Relaxed structures from a DFT study of these cases:
- the reaction Mo* + 3 CO(g) → Mo(CO)3(g) at the added Mo atom (originally bonded to 4 Mo) on Mo(110) with an adatom
- the reaction Mo(CO)2* + CO(g) → Mo(CO)3* at the added Mo atom (originally bonded to 4 Mo) on Mo(110) with an adatom
- the reaction Mo(CO)3* → Mo(CO)3(g) at the added Mo atom (originally bonded to 4 Mo) on Mo(110) with an adatom
- the added Mo atom (originally bonded to 4 Mo) carrying 2 CO on Mo(110) with an adatom
- the etch reaction Mo(s) + 3 CO(g) → Mo(CO)3(g) of bulk Mo (Im-3m)
- the added Mo atom (originally bonded to 4 Mo) carrying 3 CO on Mo(110) with an adatom

They can include metastable forms and reference structures, such as a clean host or a free molecule. Learned potentials proposed many of the starting structures, and made any amorphous part.

A slab (3 C, 76 Mo and 3 O atoms), relaxed in r2SCAN+rVV10 with the first 25 atoms held:
82
Lattice="15.7201 0 0 7.8601 11.1158 0 0 0 25" pbc="T T F"
Mo 0 0 6
Mo 3.144 0 6
Mo 6.288 0 6
Mo 9.432 0 6
Mo 12.576 0 6
Mo 1.572 2.223 6
Mo 4.716 2.223 6
Mo 7.86 2.223 6
Mo 11.004 2.223 6
Mo 14.148 2.223 6
Mo 3.144 4.446 6
Mo 6.288 4.446 6
Mo 9.432 4.446 6
Mo 12.576 4.446 6
Mo 15.72 4.446 6
Mo 4.716 6.67 6
Mo 7.86 6.67 6
Mo 11.004 6.67 6
Mo 14.148 6.67 6
Mo 17.292 6.67 6
Mo 6.288 8.893 6
Mo 9.432 8.893 6
Mo 12.576 8.893 6
Mo 15.72 8.893 6
Mo 18.864 8.893 6
Mo 4.718 0.004 8.14
Mo 6.268 2.218 8.115
Mo 9.427 2.225 8.135
Mo 12.613 2.215 8.108
Mo 15.762 2.208 8.12
Mo 4.704 4.438 8.15
Mo 7.826 4.433 8.125
Mo 14.2 4.427 8.129
Mo 11.017 4.455 8.108
Mo 6.275 6.665 8.116
Mo 9.416 6.675 8.14
Mo 12.588 6.683 8.128
Mo 15.727 6.675 8.136
Mo 18.866 6.671 8.149
Mo 14.15 8.9 8.133
Mo 17.293 8.897 8.14
Mo 20.443 8.896 8.14
Mo 7.86 0.019 8.162
Mo 11.013 0.004 8.153
Mo 14.163 0.004 8.16
Mo 3.149 2.226 8.151
Mo 17.302 4.451 8.158
Mo 7.854 8.877 8.167
Mo 10.992 8.9 8.156
Mo 9.439 11.103 8.152
Mo 6.291 4.434 10.235
Mo 6.292 0.014 10.285
Mo 4.713 2.203 10.288
Mo 10.983 2.198 10.343
Mo 17.255 2.204 10.28
Mo 18.86 4.447 10.282
Mo 9.384 4.464 10.266
Mo 12.559 4.484 10.29
Mo 15.704 4.464 10.266
Mo 4.741 6.687 10.275
Mo 11.088 6.686 10.329
Mo 14.166 6.703 10.264
Mo 17.306 6.687 10.299
Mo 12.607 8.92 10.291
Mo 15.735 8.883 10.299
Mo 18.878 8.883 10.305
Mo 21.999 8.902 10.292
Mo 17.304 11.037 10.288
Mo 7.865 11.063 10.299
Mo 11.003 11.104 10.294
Mo 20.436 11.099 10.305
Mo 14.072 2.262 10.437
Mo 7.878 6.661 10.377
Mo 9.44 8.925 10.389
Mo 7.877 2.223 10.458
C 9.61 2.79 11.809
C 9.762 6.004 11.85
C 12.893 2.879 11.956
O 9.132 7.177 12.035
Mo 10.959 4.372 12.281
O 8.576 2.312 12.437
O 12.405 3.089 13.103

A slab (3 C, 76 Mo and 3 O atoms), relaxed in r2SCAN+rVV10 with the first 25 atoms held:
82
Lattice="15.7201 0 0 7.8601 11.1158 0 0 0 25" pbc="T T F"
Mo 0 0 6
Mo 3.144 0 6
Mo 6.288 0 6
Mo 9.432 0 6
Mo 12.576 0 6
Mo 1.572 2.223 6
Mo 4.716 2.223 6
Mo 7.86 2.223 6
Mo 11.004 2.223 6
Mo 14.148 2.223 6
Mo 3.144 4.446 6
Mo 6.288 4.446 6
Mo 9.432 4.446 6
Mo 12.576 4.446 6
Mo 15.72 4.446 6
Mo 4.716 6.67 6
Mo 7.86 6.67 6
Mo 11.004 6.67 6
Mo 14.148 6.67 6
Mo 17.292 6.67 6
Mo 6.288 8.893 6
Mo 9.432 8.893 6
Mo 12.576 8.893 6
Mo 15.72 8.893 6
Mo 18.864 8.893 6
Mo 4.71 0.001 8.136
Mo 6.254 2.211 8.108
Mo 9.424 2.217 8.118
Mo 12.577 2.217 8.134
Mo 15.745 2.212 8.117
Mo 4.703 4.446 8.148
Mo 7.821 4.435 8.132
Mo 14.182 4.427 8.132
Mo 11.007 4.463 8.11
Mo 6.273 6.665 8.114
Mo 9.421 6.669 8.15
Mo 12.588 6.684 8.132
Mo 15.72 6.675 8.141
Mo 14.148 8.899 8.134
Mo 17.292 8.897 8.146
Mo 20.443 8.899 8.147
Mo 9.428 11.105 8.144
Mo 18.869 11.114 8.139
Mo 7.857 0.003 8.151
Mo 14.156 0.005 8.158
Mo 3.141 2.227 8.151
Mo 17.297 4.451 8.152
Mo 18.859 6.67 8.15
Mo 7.856 8.874 8.17
Mo 10.989 8.903 8.151
Mo 12.571 0.007 10.319
Mo 4.737 2.202 10.272
Mo 11.002 2.187 10.288
Mo 17.254 2.205 10.272
Mo 9.401 4.419 10.296
Mo 6.284 4.47 10.258
Mo 12.563 4.499 10.302
Mo 15.705 4.463 10.262
Mo 18.861 4.456 10.286
Mo 4.734 6.675 10.28
Mo 11.096 6.706 10.346
Mo 14.165 6.724 10.276
Mo 17.308 6.677 10.301
Mo 12.596 8.923 10.295
Mo 15.731 8.896 10.292
Mo 18.869 8.895 10.289
Mo 21.995 8.913 10.282
Mo 7.859 11.068 10.301
Mo 10.999 11.105 10.291
Mo 14.149 11.111 10.296
Mo 17.301 11.095 10.303
Mo 7.9 2.214 10.405
Mo 14.094 2.258 10.422
Mo 7.882 6.654 10.363
Mo 9.435 8.929 10.387
C 12.749 2.739 11.866
C 9.755 6.027 11.889
C 9.058 2.782 11.989
O 9.125 7.19 12.047
Mo 10.866 4.389 12.262
O 12.234 2.91 13.001
O 9.455 2.897 13.151

A slab (3 C, 76 Mo and 3 O atoms), relaxed in r2SCAN+rVV10 with the first 25 atoms held:
82
Lattice="15.7201 0 0 7.8601 11.1158 0 0 0 25" pbc="T T F"
Mo 0 0 6
Mo 3.144 0 6
Mo 6.288 0 6
Mo 9.432 0 6
Mo 12.576 0 6
Mo 1.572 2.223 6
Mo 4.716 2.223 6
Mo 7.86 2.223 6
Mo 11.004 2.223 6
Mo 14.148 2.223 6
Mo 3.144 4.446 6
Mo 6.288 4.446 6
Mo 9.432 4.446 6
Mo 12.576 4.446 6
Mo 15.72 4.446 6
Mo 4.716 6.67 6
Mo 7.86 6.67 6
Mo 11.004 6.67 6
Mo 14.148 6.67 6
Mo 17.292 6.67 6
Mo 6.288 8.893 6
Mo 9.432 8.893 6
Mo 12.576 8.893 6
Mo 15.72 8.893 6
Mo 18.864 8.893 6
Mo 4.715 0 8.139
Mo 3.155 2.227 8.149
Mo 6.269 2.222 8.112
Mo 9.426 2.216 8.106
Mo 12.636 2.217 8.091
Mo 15.775 2.213 8.112
Mo 14.207 4.439 8.136
Mo 7.822 4.458 8.123
Mo 11.027 4.456 8.105
Mo 6.267 6.672 8.115
Mo 12.588 6.673 8.137
Mo 15.732 6.679 8.142
Mo 14.152 8.897 8.137
Mo 20.446 8.897 8.144
Mo 18.875 11.108 8.145
Mo 7.863 0.014 8.163
Mo 14.171 0.001 8.155
Mo 4.703 4.455 8.151
Mo 17.307 4.454 8.159
Mo 9.416 6.661 8.158
Mo 18.862 6.677 8.154
Mo 7.858 8.866 8.171
Mo 11 8.886 8.157
Mo 17.297 8.915 8.155
Mo 9.437 11.108 8.15
Mo 11.073 2.187 10.219
Mo 6.293 4.447 10.233
Mo 3.138 0.009 10.301
Mo 15.722 0.009 10.304
Mo 4.721 2.204 10.277
Mo 7.862 2.224 10.349
Mo 17.261 2.21 10.282
Mo 9.387 4.393 10.278
Mo 12.572 4.479 10.304
Mo 15.71 4.467 10.272
Mo 18.862 4.464 10.281
Mo 4.737 6.688 10.289
Mo 14.144 6.697 10.277
Mo 17.304 6.697 10.292
Mo 6.3 8.878 10.283
Mo 9.452 8.944 10.302
Mo 12.585 8.9 10.291
Mo 18.872 8.928 10.294
Mo 15.727 8.951 10.296
Mo 14.122 11.093 10.288
Mo 20.445 11.086 10.313
Mo 14.105 2.255 10.415
Mo 11.017 6.662 10.387
Mo 17.275 11.111 10.434
Mo 7.907 6.657 10.51
C 9.705 2.644 11.705
C 12.906 2.791 11.95
C 9.674 5.923 11.895
O 8.883 1.673 12.12
Mo 10.937 4.253 12.268
O 8.665 6.598 12.414
O 12.404 2.948 13.089

A slab (3 C, 76 Mo and 3 O atoms), relaxed in r2SCAN+rVV10 with the first 25 atoms held:
82
Lattice="15.7201 0 0 7.8601 11.1158 0 0 0 25" pbc="T T F"
Mo 0 0 6
Mo 3.144 0 6
Mo 6.288 0 6
Mo 9.432 0 6
Mo 12.576 0 6
Mo 1.572 2.223 6
Mo 4.716 2.223 6
Mo 7.86 2.223 6
Mo 11.004 2.223 6
Mo 14.148 2.223 6
Mo 3.144 4.446 6
Mo 6.288 4.446 6
Mo 9.432 4.446 6
Mo 12.576 4.446 6
Mo 15.72 4.446 6
Mo 4.716 6.67 6
Mo 7.86 6.67 6
Mo 11.004 6.67 6
Mo 14.148 6.67 6
Mo 17.292 6.67 6
Mo 6.288 8.893 6
Mo 9.432 8.893 6
Mo 12.576 8.893 6
Mo 15.72 8.893 6
Mo 18.864 8.893 6
Mo 6.285 2.214 8.147
Mo 9.415 2.238 8.134
Mo 12.584 2.236 8.146
Mo 15.717 2.213 8.148
Mo 4.697 4.439 8.149
Mo 7.814 4.447 8.117
Mo 11.004 4.444 8.144
Mo 14.194 4.446 8.116
Mo 17.31 4.438 8.15
Mo 6.249 6.673 8.121
Mo 9.388 6.67 8.101
Mo 12.624 6.669 8.101
Mo 15.759 6.673 8.121
Mo 9.431 11.095 8.147
Mo 12.575 11.095 8.147
Mo 15.722 11.114 8.137
Mo 22.003 11.115 8.138
Mo 11.002 0.03 8.17
Mo 3.143 2.213 8.154
Mo 18.864 6.67 8.155
Mo 7.852 8.883 8.168
Mo 11.004 8.903 8.16
Mo 14.157 8.884 8.167
Mo 17.298 8.906 8.15
Mo 20.43 8.907 8.152
Mo 11.004 6.713 10.173
Mo 9.438 0.025 10.305
Mo 12.57 0.016 10.308
Mo 1.579 2.194 10.291
Mo 4.711 2.193 10.29
Mo 7.846 2.216 10.278
Mo 14.172 2.214 10.277
Mo 3.146 4.423 10.286
Mo 9.369 4.437 10.335
Mo 12.646 4.438 10.338
Mo 6.286 4.459 10.258
Mo 15.727 4.458 10.257
Mo 7.84 6.631 10.343
Mo 14.169 6.635 10.338
Mo 17.289 6.686 10.278
Mo 20.439 6.685 10.279
Mo 15.765 8.94 10.285
Mo 18.862 8.896 10.293
Mo 21.962 8.941 10.286
Mo 7.867 11.075 10.292
Mo 11.004 11.055 10.302
Mo 14.14 11.075 10.292
Mo 9.386 8.914 10.422
Mo 12.619 8.915 10.422
Mo 11.011 2.284 10.548
C 9.552 6.184 11.711
C 12.465 6.167 11.708
O 8.865 7.282 12.084
O 13.126 7.281 12.08
Mo 11.011 4.861 12.354
C 11.217 2.637 12.474
O 11.295 3.135 13.599

A molecule (3 C, 1 Mo and 3 O atoms), relaxed in r2SCAN+rVV10:
7
pbc="F F F"
Mo -0.591 0.313 1.125
C -1.348 0.277 -0.61
O -1.78 0.244 -1.686
C 0.906 1.159 0.329
O 1.82 1.654 -0.185
C 0.239 -1.327 0.669
O 0.754 -2.319 0.358

A molecule (3 C, 1 Mo and 3 O atoms), relaxed in r2SCAN+rVV10:
7
pbc="F F F"
Mo -0.761 0.162 0.091
C -1.174 -1.667 -0.671
O -1.329 -2.72 -1.108
C 1.099 -0.231 -0.137
O 2.222 -0.467 -0.274
C -0.221 1.961 0.841
O 0.164 2.961 1.259

A molecule (3 C, 1 Mo and 3 O atoms, net moment 2 μB), relaxed in r2SCAN+rVV10:
7
pbc="F F F"
Mo -0.331 -0.017 1.125
C -1.624 0.934 -0.046
O -2.307 1.344 -0.88
C 0.935 0.78 -0.042
O 1.705 1.262 -0.762
C 0.588 -1.688 0.564
O 1.033 -2.615 0.042
